Relaxed crystal structures

Ni2HfSb (P63/mmc), relaxed in r2SCAN:
{"group": "P6_3/mmc", "cell": {"a": 4.406, "c": 7.427}, "sites": [["Ni", "4f", "1/3", "2/3", 0.5921], ["Sb", "2c", "1/3", "2/3", 0.25], ["Hf", "2a", 0, 0, 0]]}

Hf2CuSi4 (Cmcm), relaxed in PBEsol:
{"group": "Cmcm", "cell": {"a": 3.653, "b": 32.025, "c": 3.646}, "sites": [["Hf", "4c", 0, 0.0463, 0.25], ["Hf", "4c", 0, 0.3236, 0.25], ["Cu", "4c", 0, 0.75, 0.25], ["Si", "4c", 0, 0.2021, 0.25], ["Si", "4c", 0, 0.475, 0.25], ["Si", "4c", 0, 0.612, 0.25], ["Si", "4c", 0, 0.8878, 0.25]]}
